Relaxed crystal structures

DyScS3 (Pnma), relaxed in r2SCAN:
{"group": "Pnma", "cell": {"a": 6.999, "b": 9.511, "c": 6.37}, "sites": [["Dy", "4c", 0.1005, 0.25, 0.4592], ["Sc", "4a", 0, 0, 0], ["S", "4c", 0.4518, 0.25, 0.6448], ["S", "8d", 0.1846, 0.571, 0.6762]]}
